Relaxed structures from a DFT study of an O vacancy in a stack of amorphous Al2O3 between Ru(0001) electrodes

They can include metastable forms and reference structures, such as a clean host or a free molecule. Learned potentials proposed many of the starting structures, and made any amorphous part.

A periodic cell (Al56O83Ru75), relaxed in r2SCAN:
214
Lattice="9.7515 0 0 0.3751 9.7442 0 0.039 -0.5959 27.3026" pbc="T T T"
Ru 8.522 1.676 0.037
Ru 3.965 2.935 0.041
Ru 9.303 4.24 0.032
Ru 4.734 5.53 0.01
Ru 7.446 6.25 0.006
Ru 2.899 7.531 0.029
Ru 8.173 8.857 0.015
Ru 3.289 0.386 0.054
Ru 5.907 1.006 0.082
Ru 1.391 2.336 0.064
Ru 2.102 4.976 0.057
Ru 0.285 6.817 0.054
Ru 5.478 8.187 0.059
Ru 7.396 0.582 2.104
Ru 0.253 1.223 2.084
Ru 2.886 1.896 2.142
Ru 5.503 2.559 2.106
Ru 8.125 3.184 2.071
Ru 3.63 4.475 2.116
Ru 6.268 5.136 2.053
Ru 8.887 5.783 2.111
Ru 1.757 6.443 2.1
Ru 4.375 7.066 2.094
Ru 7.016 7.731 2.075
Ru 9.644 8.375 2.09
Ru 2.5 9.041 2.078
Ru 5.131 9.674 2.096
Ru 0.979 3.825 2.152
Ru 3.244 0.369 4.24
Ru 5.882 1.034 4.245
Ru 8.511 1.678 4.241
Ru 4.011 2.97 4.248
Ru 6.631 3.618 4.244
Ru 4.768 5.569 4.232
Ru 9.985 6.872 4.244
Ru 2.881 7.533 4.223
Ru 5.507 8.161 4.233
Ru 8.141 8.815 4.238
Ru 1.381 2.311 4.272
Ru 9.24 4.264 4.259
Ru 2.122 4.914 4.251
Ru 7.371 6.211 4.252
Ru 1.001 9.466 4.256
Ru 4.741 -0.069 6.34
Ru 1.73 6.446 6.347
Ru 7.365 0.6 6.379
Ru 0.238 1.238 6.414
Ru 2.871 1.873 6.426
Ru 5.516 2.531 6.39
Ru 8.114 3.189 6.442
Ru 0.976 3.831 6.416
Ru 3.61 4.493 6.391
Ru 6.242 5.108 6.386
Ru 8.877 5.773 6.409
Ru 4.368 7.065 6.385
Ru 6.987 7.712 6.406
Ru 9.628 8.368 6.408
Ru 2.489 9.038 6.41
Ru 5.83 0.975 8.424
Ru 3.98 3.006 8.422
Ru 4.735 5.597 8.435
Ru 2.836 7.474 8.43
Ru 8.135 8.787 8.425
Ru 1.029 9.455 8.448
Ru 3.255 0.344 8.47
Ru 8.495 1.602 8.458
Ru 1.412 2.296 8.492
Ru 6.559 3.59 8.523
Ru 9.241 4.301 8.516
Ru 2.144 4.954 8.459
Ru 7.379 6.201 8.457
Ru 9.986 6.872 8.478
Ru 5.467 8.154 8.454
O 4.766 -0.087 9.934
O 8.675 1.1 10.481
O 6.147 3.335 10.569
Al 2.529 4.151 10.739
Al 7.92 7.229 10.784
O 1.555 2.519 11.025
O 8.963 4.177 11.018
Al 9.535 2.477 11.104
Al 7.191 4.491 11.333
O 7.339 8.806 11.319
Al 5.303 -0.054 11.643
O 6.66 6.17 11.615
O 3.886 3.714 11.841
Al 7.927 0.471 11.986
Al 0.336 5.2 12.072
O 9.18 6.754 12.095
O 3.954 1.061 12.333
O 6.37 1.213 12.354
Al 2.392 1.823 12.419
Al 5.48 2.775 12.398
O 9.142 1.943 12.769
O 5.013 8.475 12.776
O 6.992 3.719 12.917
Al 5.784 6.881 12.994
O 1.673 0.377 13.173
O 9.073 9.223 13.283
Al 3.456 4.419 13.439
O 4.365 5.986 13.444
Al 3.354 -0.269 13.632
O 9.575 4.495 13.7
Al 8.844 7.54 13.69
O 2.386 2.902 13.789
Al 9.8 0.666 14.008
Al 8.256 3.225 14.123
O 7.138 7.207 14.203
O 4.81 3.357 14.26
O 2.458 5.227 14.722
O 0.34 6.985 14.855
O 3.332 8.202 14.905
O 3.793 0.737 15.138
O 8.627 1.651 15.098
Al 0.727 5.199 15.058
Al 3.389 2.466 15.22
Al 3.697 6.451 15.161
O 0.615 -0.146 15.541
O 7.405 4.019 15.567
Al 5.625 4.172 15.844
O 5.328 5.971 15.806
Al 6.726 7.325 15.985
Al 1.251 7.908 16.094
Al 3.907 9.214 16.338
Al 7.808 0.718 16.446
O 1.951 2.306 16.402
O 8.015 8.668 16.416
O 4.07 3.494 16.579
O 9.856 4.725 16.552
O 2.631 6.82 16.719
O 6.296 1.439 16.803
O 5.363 8.368 16.85
Al 0.941 0.986 16.852
Al 8.214 4.597 17.111
O 7.607 6.354 17.305
O 2.194 -0.18 17.57
O 9.143 1.191 17.743
O 0.516 8.008 17.716
Al 2.751 3.086 17.789
O 6.24 4.009 17.792
Al 5.685 2.295 18.128
Al 8.568 7.687 18.108
Al 3.033 6.273 18.32
Al 5.682 7.903 18.525
O 3.961 1.974 18.639
O 4.777 6.372 18.576
O 8.706 3.963 18.803
O 2.607 4.646 18.77
O 1.31 2.566 18.984
O 7.262 8.581 19.005
Al 1.587 8.76 18.973
Al 5.679 5.003 19.143
Al 9.284 2.275 19.199
O 6.64 1.678 19.59
O 2.597 7.429 19.56
O 4.943 8.919 19.728
O 9.079 6.804 19.763
Al 1.718 3.895 20.116
O 10.086 9.156 20.136
Al 8.551 5.139 20.211
O 6.788 5.87 20.169
Al 6.162 0.019 20.255
Al 3.452 1.474 20.251
O 5.057 3.862 20.262
O 2.277 0.16 20.45
Al 3.616 8.238 20.811
Al 6.28 2.881 20.916
O 9.454 1.825 21.019
O 2.732 2.885 21.142
O 0.568 4.758 21.141
Al 8.925 8.074 21.057
O 7.809 3.801 21.164
O 4.843 1.019 21.287
Al 0.746 0.365 21.54
O 7.294 -0.418 21.556
Al 6.324 6.22 21.845
O 4.907 7.311 21.815
Al 8.443 2.605 22.347
O 7.976 6.789 22.291
O 2.608 8.084 22.301
O 6.514 2.384 22.594
O 9.907 8.802 22.57
Al 2.663 2.726 22.878
Al 0.609 4.798 22.936
O 1.665 1.273 23.001
Al 5.035 0.938 23.059
O 5.968 5.07 23.141
Al 7.96 -0.163 23.327
Al 4.136 7.749 23.412
O 4.224 2.437 23.582
O 9.114 3.769 23.552
O 2.147 4.233 23.585
Al 1.463 7.767 23.635
O 3.788 -0.217 23.733
O 8.677 1.397 23.696
O 0.41 6.343 23.72
Al 5.668 3.453 23.88
O 6.298 0.21 23.951
Al 8.47 6.7 24.013
O 2.967 6.754 24.344
O 5.615 7.44 24.415
Al 2.275 0.404 24.454
O 8.279 8.309 24.658
Al 5.929 5.793 24.894
Al 8.556 2.692 24.994
Al 2.882 5.126 25.039
O 1.515 8.938 24.958
O 4.626 4.603 25.112
O 6.808 3.042 25.156
O 7.651 5.711 25.167
Al 6.561 8.753 25.212
O 2.775 1.346 25.839
Ru 1.064 8.843 27.243
Ru 6.678 3.003 27.283

A periodic cell (Al56O83Ru75), relaxed in r2SCAN:
214
Lattice="9.7515 0 0 0.3751 9.7442 0 0.039 -0.5959 27.3026" pbc="T T T"
Ru 8.516 1.686 0.04
Ru 3.958 2.946 0.044
Ru 9.298 4.251 0.036
Ru 4.729 5.539 0.013
Ru 7.439 6.258 0.009
Ru 2.894 7.54 0.032
Ru 8.168 8.866 0.019
Ru 3.283 0.396 0.058
Ru 5.901 1.015 0.084
Ru 1.385 2.345 0.066
Ru 2.095 4.986 0.06
Ru 0.279 6.827 0.058
Ru 5.471 8.196 0.063
Ru 7.389 0.593 2.107
Ru 0.247 1.234 2.087
Ru 2.879 1.907 2.145
Ru 5.496 2.569 2.109
Ru 8.118 3.194 2.075
Ru 3.624 4.485 2.119
Ru 6.261 5.146 2.056
Ru 8.881 5.793 2.115
Ru 1.75 6.454 2.104
Ru 4.368 7.076 2.098
Ru 7.01 7.741 2.079
Ru 9.638 8.386 2.094
Ru 2.494 9.05 2.081
Ru 5.125 9.684 2.098
Ru 0.973 3.835 2.155
Ru 3.238 0.38 4.243
Ru 5.875 1.046 4.247
Ru 8.505 1.689 4.245
Ru 6.624 3.63 4.247
Ru 4.762 5.58 4.235
Ru 9.979 6.883 4.248
Ru 2.874 7.544 4.226
Ru 5.5 8.172 4.236
Ru 8.135 8.827 4.241
Ru 1.375 2.322 4.276
Ru 4.004 2.982 4.252
Ru 9.234 4.275 4.263
Ru 2.116 4.924 4.254
Ru 7.364 6.222 4.255
Ru 0.995 9.476 4.259
Ru 4.735 -0.057 6.343
Ru 7.358 0.612 6.381
Ru 0.231 1.249 6.418
Ru 2.864 1.884 6.429
Ru 5.509 2.542 6.393
Ru 8.108 3.2 6.446
Ru 0.97 3.843 6.421
Ru 3.603 4.504 6.395
Ru 6.235 5.12 6.39
Ru 8.87 5.785 6.414
Ru 1.723 6.456 6.351
Ru 4.361 7.076 6.387
Ru 6.982 7.723 6.408
Ru 9.622 8.38 6.411
Ru 2.483 9.049 6.413
Ru 5.823 0.985 8.428
Ru 3.972 3.018 8.425
Ru 4.728 5.608 8.438
Ru 2.829 7.486 8.433
Ru 8.13 8.8 8.429
Ru 3.248 0.355 8.474
Ru 8.486 1.613 8.463
Ru 1.404 2.304 8.495
Ru 6.553 3.604 8.525
Ru 9.238 4.313 8.519
Ru 2.138 4.966 8.468
Ru 7.372 6.213 8.461
Ru 9.979 6.884 8.483
Ru 5.462 8.164 8.455
Ru 1.022 9.466 8.451
O 4.76 -0.086 9.931
O 8.645 1.119 10.491
O 6.171 3.367 10.577
Al 2.538 4.122 10.735
Al 7.922 7.258 10.79
O 1.542 2.513 11.037
O 8.984 4.192 11.017
Al 9.522 2.483 11.114
Al 7.221 4.526 11.324
O 7.318 8.826 11.327
O 6.665 6.191 11.612
Al 5.267 -0.056 11.653
O 3.9 3.696 11.838
Al 7.89 0.492 11.998
Al 0.355 5.214 12.075
O 9.186 6.765 12.098
O 3.876 0.975 12.309
O 6.321 1.236 12.352
Al 2.358 1.79 12.428
Al 5.516 2.836 12.381
O 9.114 1.95 12.778
O 5.015 8.457 12.799
O 7.012 3.758 12.915
Al 5.785 6.87 13.004
O 1.624 0.362 13.196
O 9.03 9.233 13.297
Al 3.451 4.404 13.435
O 4.363 5.972 13.444
Al 3.323 -0.294 13.624
O 9.587 4.498 13.699
Al 8.841 7.542 13.697
O 2.39 2.887 13.784
Al 9.768 0.662 14.025
Al 8.262 3.235 14.128
O 7.141 7.188 14.212
O 4.817 3.353 14.254
O 2.457 5.211 14.724
O 0.343 6.986 14.857
O 3.298 8.188 14.913
O 3.784 0.72 15.127
O 8.615 1.658 15.109
Al 0.728 5.2 15.064
Al 3.393 2.451 15.214
Al 3.69 6.436 15.165
O 0.587 -0.15 15.555
O 7.402 4.02 15.568
Al 5.623 4.166 15.842
O 5.323 5.964 15.808
Al 6.724 7.316 15.988
Al 1.261 7.907 16.095
Al 3.904 9.207 16.335
O 1.952 2.295 16.401
O 8.009 8.661 16.422
Al 7.804 0.711 16.453
O 4.073 3.478 16.574
O 9.852 4.717 16.552
O 2.627 6.799 16.724
O 6.29 1.429 16.807
O 5.357 8.359 16.848
Al 0.936 0.982 16.857
Al 8.211 4.591 17.115
O 7.604 6.347 17.311
O 2.19 -0.193 17.567
O 0.516 7.995 17.717
O 9.138 1.185 17.751
Al 2.752 3.078 17.786
O 6.239 4.002 17.795
Al 5.682 2.289 18.131
Al 8.566 7.681 18.109
Al 3.033 6.263 18.326
Al 5.678 7.899 18.525
O 3.959 1.967 18.642
O 4.777 6.366 18.581
O 8.705 3.957 18.806
O 2.61 4.634 18.772
O 1.308 2.558 18.984
O 7.26 8.574 19.008
Al 1.583 8.749 18.974
Al 5.679 4.997 19.146
Al 9.282 2.269 19.204
O 6.637 1.672 19.594
O 2.596 7.42 19.564
O 4.94 8.914 19.729
O 9.078 6.798 19.767
Al 1.717 3.886 20.117
O 10.085 9.149 20.139
Al 8.551 5.133 20.214
O 6.788 5.862 20.174
Al 6.161 0.013 20.258
Al 3.451 1.467 20.253
O 5.057 3.856 20.265
O 2.275 0.153 20.451
Al 3.614 8.234 20.812
Al 6.28 2.875 20.919
O 9.454 1.818 21.023
O 2.731 2.877 21.145
O 0.569 4.75 21.143
Al 8.924 8.068 21.06
O 7.81 3.794 21.167
O 4.841 1.01 21.291
Al 0.746 0.357 21.542
O 7.293 -0.424 21.559
Al 6.322 6.216 21.849
O 4.905 7.308 21.818
O 7.974 6.784 22.296
O 2.606 8.082 22.303
Al 8.444 2.599 22.351
O 6.513 2.379 22.598
O 9.905 8.797 22.574
Al 2.662 2.721 22.881
Al 0.608 4.793 22.939
O 1.664 1.268 23.004
Al 5.032 0.934 23.063
O 5.966 5.066 23.144
Al 7.959 -0.168 23.33
Al 4.134 7.746 23.414
O 4.223 2.433 23.585
O 9.113 3.764 23.557
O 2.146 4.229 23.588
Al 1.462 7.764 23.638
O 3.786 -0.22 23.739
O 8.675 1.392 23.701
O 0.409 6.338 23.722
Al 5.666 3.449 23.882
O 6.297 0.206 23.955
Al 8.47 6.696 24.017
O 2.965 6.752 24.345
O 5.614 7.436 24.416
Al 2.273 0.402 24.458
O 8.278 8.305 24.662
Al 5.928 5.79 24.896
Al 8.553 2.686 24.999
Al 2.88 5.124 25.043
O 1.512 8.935 24.961
O 4.623 4.601 25.115
O 6.806 3.041 25.159
O 7.649 5.709 25.171
Al 6.559 8.749 25.216
O 2.769 1.349 25.841
Ru 1.058 8.852 27.246
Ru 6.673 3.012 27.287

A periodic cell (Al56O83Ru75), relaxed in r2SCAN:
214
Lattice="9.7515 0 0 0.3751 9.7442 0 0.039 -0.5959 27.3026" pbc="T T T"
Ru 3.31 0.371 0.019
Ru 5.919 0.999 0.05
Ru 8.542 1.665 0.002
Ru 1.401 2.326 0.03
Ru 3.985 2.922 0.008
Ru 9.323 4.231 0.004
Ru 2.115 4.961 0.029
Ru 0.304 6.801 0.018
Ru 5.492 8.168 0.032
Ru 0.271 1.207 2.045
Ru 8.144 3.168 2.038
Ru 6.288 5.126 2.024
Ru 7.036 7.72 2.039
Ru 2.521 9.026 2.041
Ru 7.417 0.568 2.062
Ru 2.904 1.881 2.104
Ru 5.52 2.543 2.072
Ru 1 3.811 2.117
Ru 3.649 4.462 2.083
Ru 8.907 5.77 2.077
Ru 1.777 6.433 2.062
Ru 4.391 7.051 2.064
Ru 9.663 8.361 2.05
Ru 5.15 9.66 2.061
Ru 3.265 0.348 4.201
Ru 5.91 1.009 4.198
Ru 8.534 1.662 4.201
Ru 1.397 2.293 4.225
Ru 4.03 2.962 4.198
Ru 6.656 3.611 4.201
Ru 9.261 4.253 4.212
Ru 2.148 4.902 4.209
Ru 4.791 5.553 4.199
Ru 7.396 6.203 4.218
Ru 10.014 6.856 4.206
Ru 2.902 7.519 4.192
Ru 5.525 8.149 4.193
Ru 8.167 8.808 4.198
Ru 1.026 9.449 4.22
Ru 4.765 -0.084 6.301
Ru 5.527 2.492 6.287
Ru 3.645 4.483 6.333
Ru 8.911 5.765 6.349
Ru 1.755 6.422 6.323
Ru 4.403 7.046 6.348
Ru 7.009 7.734 6.329
Ru 7.4 0.591 6.353
Ru 0.25 1.212 6.371
Ru 2.882 1.858 6.355
Ru 8.154 3.166 6.385
Ru 1.005 3.813 6.36
Ru 6.269 5.105 6.356
Ru 9.648 8.354 6.362
Ru 2.521 9.024 6.37
Ru 4.01 2.945 8.335
Ru 3.286 0.353 8.439
Ru 5.84 0.971 8.389
Ru 1.409 2.262 8.41
Ru 6.569 3.489 8.393
Ru 9.304 4.289 8.438
Ru 2.162 4.938 8.419
Ru 4.761 5.58 8.406
Ru 7.423 6.261 8.42
Ru 10.023 6.86 8.44
Ru 2.866 7.454 8.39
Ru 5.489 8.128 8.422
Ru 8.199 8.785 8.391
Ru 1.047 9.433 8.409
Ru 8.544 1.619 8.462
O 4.799 -0.104 9.891
Al 7.132 4.899 10.373
O 8.699 1.352 10.548
Al 2.941 3.734 10.454
O 6.227 3.445 10.553
Al 8.034 7.404 10.81
O 8.795 4.336 11.056
O 1.557 2.76 11.22
Al 9.52 2.731 11.257
O 7.343 8.942 11.328
Al 5.257 0.04 11.638
O 6.806 6.124 11.717
O 4.023 3.771 11.886
Al 7.899 0.634 11.992
O 3.769 0.916 12.243
O 6.3 1.379 12.316
Al 5.763 3.085 12.263
O 9.056 6.827 12.282
Al 2.33 1.836 12.515
Al 8.393 5.166 12.601
O 5.09 8.515 12.814
O 9.118 2.055 12.891
Al 5.832 6.928 13.021
O 7.131 3.919 13.097
O 1.599 0.424 13.287
O 8.993 9.359 13.326
Al 3.593 4.411 13.51
O 4.442 6.015 13.472
Al 3.336 -0.266 13.625
O 2.475 2.951 13.835
Al 8.857 7.703 13.811
O 9.414 4.531 13.903
Al 9.759 0.721 14.091
O 7.164 7.198 14.268
Al 8.224 3.184 14.354
O 4.887 3.434 14.389
O 2.461 5.311 14.619
O 0.344 7.061 14.918
O 3.335 8.226 14.921
Al 0.759 5.286 15.05
O 3.817 0.753 15.135
O 8.59 1.639 15.224
Al 3.709 6.478 15.17
Al 3.434 2.482 15.266
O 0.57 -0.134 15.601
O 7.412 4.003 15.772
O 5.328 5.999 15.871
Al 5.612 4.205 15.993
Al 6.716 7.317 16.041
Al 1.275 7.94 16.157
Al 3.925 9.243 16.345
O 1.943 2.282 16.423
O 8.006 8.663 16.46
Al 7.776 0.701 16.552
O 3.987 3.56 16.619
O 0.235 4.802 16.598
O 2.635 6.813 16.726
Al 0.929 0.983 16.906
O 6.251 1.408 16.875
O 5.362 8.381 16.883
Al 8.356 4.669 17.153
O 7.637 6.354 17.343
O 2.194 -0.198 17.582
O 9.128 1.179 17.815
Al 2.703 3.111 17.81
O 0.517 8.017 17.766
O 6.088 3.989 17.901
Al 5.644 2.277 18.191
Al 8.569 7.696 18.158
Al 3.014 6.28 18.337
O 4.754 6.392 18.624
Al 5.663 7.914 18.558
O 3.921 1.996 18.68
O 8.696 3.979 18.815
O 2.604 4.66 18.819
O 1.28 2.594 18.999
O 7.246 8.586 19.042
Al 1.582 8.774 19.021
Al 9.268 2.29 19.24
Al 5.595 5.001 19.233
O 6.595 1.686 19.647
O 2.576 7.426 19.586
O 4.92 8.936 19.748
O 9.064 6.803 19.79
Al 1.71 3.904 20.148
Al 8.526 5.146 20.236
O 6.772 5.866 20.19
O 10.06 9.148 20.171
Al 6.138 0.02 20.3
Al 3.427 1.463 20.28
O 2.241 0.153 20.444
O 5.005 3.91 20.42
Al 3.603 8.23 20.823
O 9.444 1.819 21.041
Al 6.257 2.901 20.96
Al 8.906 8.067 21.088
O 2.693 2.862 21.165
O 7.804 3.787 21.17
O 0.549 4.761 21.157
O 4.804 0.994 21.328
O 7.277 -0.423 21.59
Al 0.727 0.354 21.565
O 4.888 7.298 21.814
Al 6.308 6.213 21.866
O 7.968 6.782 22.3
O 2.598 8.097 22.313
Al 8.431 2.593 22.362
O 6.51 2.367 22.614
O 9.892 8.79 22.597
Al 2.653 2.71 22.898
Al 0.6 4.788 22.948
O 1.66 1.252 23.012
Al 5.025 0.928 23.089
O 5.977 5.054 23.15
Al 7.953 -0.168 23.354
Al 4.131 7.738 23.414
O 4.216 2.428 23.597
O 9.106 3.759 23.558
O 2.14 4.225 23.587
Al 1.456 7.756 23.642
O 8.678 1.388 23.708
O 0.406 6.334 23.729
O 3.788 -0.236 23.758
Al 5.659 3.446 23.888
O 6.295 0.208 23.979
Al 8.468 6.694 24.018
O 2.963 6.746 24.342
O 5.628 7.418 24.378
Al 2.27 0.385 24.458
O 8.273 8.296 24.678
Al 5.933 5.782 24.901
Al 8.558 2.686 25
Al 2.88 5.115 25.033
O 1.507 8.924 24.965
O 4.623 4.593 25.099
O 6.808 3.032 25.151
O 7.658 5.69 25.158
Al 6.541 8.727 25.211
O 2.786 1.347 25.817
Ru 1.082 8.83 27.214
Ru 6.689 2.99 27.262
Ru 4.789 4.924 27.287
Ru 7.5 5.64 27.285
Ru 2.959 6.924 27.297
Ru 8.231 8.248 27.277

A periodic cell (Al56O83Ru75), relaxed in r2SCAN:
214
Lattice="9.7515 0 0 0.3751 9.7442 0 0.039 -0.5959 27.3026" pbc="T T T"
Ru 3.292 0.357 0.023
Ru 8.523 1.655 0.008
Ru 1.384 2.315 0.038
Ru 3.967 2.912 0.014
Ru 9.305 4.221 0.013
Ru 2.098 4.952 0.029
Ru 0.287 6.793 0.029
Ru 2.9 7.51 0.006
Ru 5.479 8.161 0.033
Ru 5.904 0.989 0.054
Ru 8.127 3.154 2.045
Ru 6.266 5.112 2.031
Ru 7.016 7.708 2.045
Ru 7.397 0.554 2.067
Ru 0.251 1.195 2.051
Ru 2.882 1.868 2.108
Ru 5.495 2.531 2.082
Ru 0.982 3.798 2.122
Ru 3.632 4.45 2.087
Ru 8.887 5.76 2.086
Ru 1.755 6.415 2.074
Ru 4.371 7.039 2.067
Ru 9.646 8.349 2.063
Ru 2.497 9.012 2.051
Ru 5.131 9.648 2.066
Ru 3.243 0.333 4.209
Ru 5.892 0.984 4.201
Ru 8.52 1.634 4.205
Ru 1.371 2.283 4.238
Ru 3.987 2.947 4.208
Ru 6.636 3.597 4.197
Ru 9.252 4.244 4.22
Ru 2.116 4.884 4.226
Ru 4.761 5.541 4.206
Ru 7.376 6.192 4.22
Ru 9.997 6.842 4.225
Ru 2.875 7.501 4.202
Ru 5.512 8.134 4.2
Ru 8.143 8.785 4.212
Ru 1.003 9.44 4.24
Ru 4.741 -0.098 6.315
Ru 5.5 2.484 6.257
Ru 3.619 4.472 6.35
Ru 6.25 5.095 6.324
Ru 4.373 7.05 6.329
Ru 7.368 0.563 6.356
Ru 0.24 1.21 6.404
Ru 2.834 1.822 6.358
Ru 8.143 3.143 6.35
Ru 0.991 3.782 6.418
Ru 8.879 5.746 6.37
Ru 1.742 6.394 6.374
Ru 6.99 7.699 6.362
Ru 9.637 8.343 6.391
Ru 2.492 9.001 6.387
Ru 3.988 2.932 8.302
Ru 6.593 3.529 8.315
Ru 3.286 0.325 8.441
Ru 5.849 1.006 8.393
Ru 9.23 4.27 8.45
Ru 2.151 4.906 8.435
Ru 4.765 5.565 8.44
Ru 2.834 7.438 8.415
Ru 5.481 8.137 8.432
Ru 8.155 8.755 8.405
Ru 1.031 9.401 8.431
Ru 8.456 1.59 8.457
Ru 1.405 2.265 8.549
Ru 7.379 6.199 8.462
Ru 10 6.841 8.456
O 4.825 -0.049 9.906
Al 4.078 4.113 10.424
O 8.459 1.273 10.507
Al 6.834 4.713 10.485
O 1.326 2.252 10.791
Al 7.982 7.287 10.834
O 8.581 4.165 11.053
Al 9.419 2.581 11.169
O 5.586 3.701 11.292
O 7.345 8.852 11.376
Al 5.301 0.104 11.643
O 6.781 6.087 11.746
O 3.033 3.975 11.777
Al 7.956 0.514 12.038
Al 2.396 2.112 12.228
O 3.962 1.225 12.275
O 9.051 6.716 12.277
O 6.432 1.251 12.53
Al 8.396 5.057 12.601
O 5.009 8.579 12.718
O 9.157 1.981 12.849
Al 5.815 2.871 12.836
Al 5.779 6.986 12.973
O 1.729 0.524 13.113
O 7.229 3.829 13.279
O 9.148 9.279 13.301
Al 3.384 4.475 13.413
O 4.411 6.01 13.404
Al 3.353 -0.116 13.569
O 2.349 2.949 13.834
Al 8.859 7.649 13.776
O 9.492 4.503 13.904
Al 0.171 0.706 13.982
O 4.809 3.425 14.236
O 7.126 7.277 14.232
Al 8.379 3.164 14.453
O 2.459 5.355 14.66
O 3.43 8.265 14.845
O 0.313 7.044 14.935
O 3.822 0.809 15.135
Al 0.768 5.294 15.07
Al 3.738 6.519 15.111
O 8.748 1.607 15.242
Al 3.335 2.506 15.215
O 0.712 -0.148 15.519
O 7.443 3.968 15.833
O 5.349 6.008 15.825
Al 5.632 4.235 16.028
Al 6.727 7.359 16.015
Al 1.259 7.94 16.143
Al 3.922 9.251 16.298
O 1.925 2.327 16.43
Al 7.83 0.713 16.545
O 3.999 3.566 16.531
O 8.035 8.684 16.454
O 0.253 4.814 16.62
O 2.669 6.887 16.696
Al 0.94 0.988 16.845
O 6.316 1.45 16.85
O 5.378 8.41 16.859
Al 8.377 4.698 17.178
O 7.645 6.377 17.322
O 2.215 -0.155 17.574
O 9.175 1.173 17.818
Al 2.732 3.137 17.79
O 0.525 8.048 17.753
O 6.04 4.009 17.909
Al 5.672 2.277 18.178
Al 8.577 7.717 18.152
Al 3.031 6.325 18.306
Al 5.671 7.948 18.535
O 4.77 6.423 18.601
O 3.945 2.031 18.664
O 8.691 3.984 18.822
O 2.648 4.695 18.793
O 1.311 2.644 19.002
O 7.255 8.609 19.03
Al 1.6 8.819 19
Al 9.315 2.305 19.233
Al 5.575 5.024 19.247
O 6.59 1.701 19.647
O 2.586 7.456 19.563
O 4.928 8.956 19.736
O 9.066 6.813 19.776
Al 1.749 3.949 20.14
Al 8.528 5.159 20.242
O 6.775 5.876 20.186
O 10.075 9.15 20.167
Al 6.141 0.034 20.3
Al 3.435 1.49 20.265
O 2.249 0.18 20.427
O 5.007 3.941 20.451
Al 3.609 8.252 20.809
O 9.455 1.825 21.033
Al 6.263 2.921 20.961
Al 8.915 8.076 21.08
O 2.708 2.886 21.163
O 7.812 3.801 21.178
O 0.566 4.781 21.151
O 4.801 1.004 21.325
O 7.281 -0.418 21.585
Al 0.738 0.357 21.56
O 4.888 7.308 21.802
Al 6.308 6.218 21.863
O 7.972 6.782 22.293
O 2.598 8.121 22.298
Al 8.439 2.595 22.356
O 6.514 2.371 22.611
O 9.893 8.794 22.593
Al 2.66 2.716 22.895
Al 0.606 4.792 22.945
O 1.666 1.259 23.006
Al 5.026 0.934 23.087
O 5.977 5.061 23.151
Al 7.954 -0.166 23.351
Al 4.131 7.746 23.402
O 4.219 2.433 23.602
O 9.112 3.761 23.555
O 2.142 4.226 23.591
Al 1.457 7.76 23.631
O 8.681 1.389 23.703
O 0.407 6.337 23.726
O 3.79 -0.231 23.758
Al 5.664 3.45 23.889
O 6.296 0.211 23.977
Al 8.468 6.693 24.014
O 2.963 6.745 24.316
O 5.627 7.423 24.368
Al 2.269 0.387 24.455
O 8.27 8.296 24.672
Al 5.931 5.79 24.899
Al 8.56 2.687 24.997
Al 2.882 5.123 25.031
O 1.508 8.922 24.961
O 4.624 4.599 25.104
O 6.809 3.03 25.154
O 7.654 5.693 25.159
Al 6.54 8.727 25.208
O 2.773 1.339 25.824
Ru 1.068 8.819 27.222
Ru 6.674 2.977 27.27
Ru 4.769 4.911 27.293
Ru 7.486 5.632 27.287
Ru 8.212 8.234 27.287
